Relaxed surfaces of Ge2TiHfTeSb (P4/nmm)

Miller indices refer to the conventional cell with roughly a = 3.8 Å, c = 16.7 Å. A slab's termination, or an adsorbate's site, needn't be the most stable one. Unless it was free, the lattice is the bulk crystal's, which may come from another functional.

A (001) slab (4 Ge, 2 Hf, 2 Sb, 2 Te and 2 Ti atoms), relaxed in r2SCAN+rVV10:
12
Lattice="3.7733 0 0 0 3.7733 0 0 0 29.7021" pbc="T T F"
Te 0.943 0.943 7.37
Ti 2.83 2.83 8.554
Ge 2.83 0.943 10.57
Ge 0.943 2.83 10.57
Hf 0.943 0.943 12.69
Sb 2.83 2.83 13.897
Sb 0.943 0.943 15.806
Hf 2.83 2.83 17.012
Ge 2.83 0.943 19.132
Ge 0.943 2.83 19.132
Ti 0.943 0.943 21.149
Te 2.83 2.83 22.333
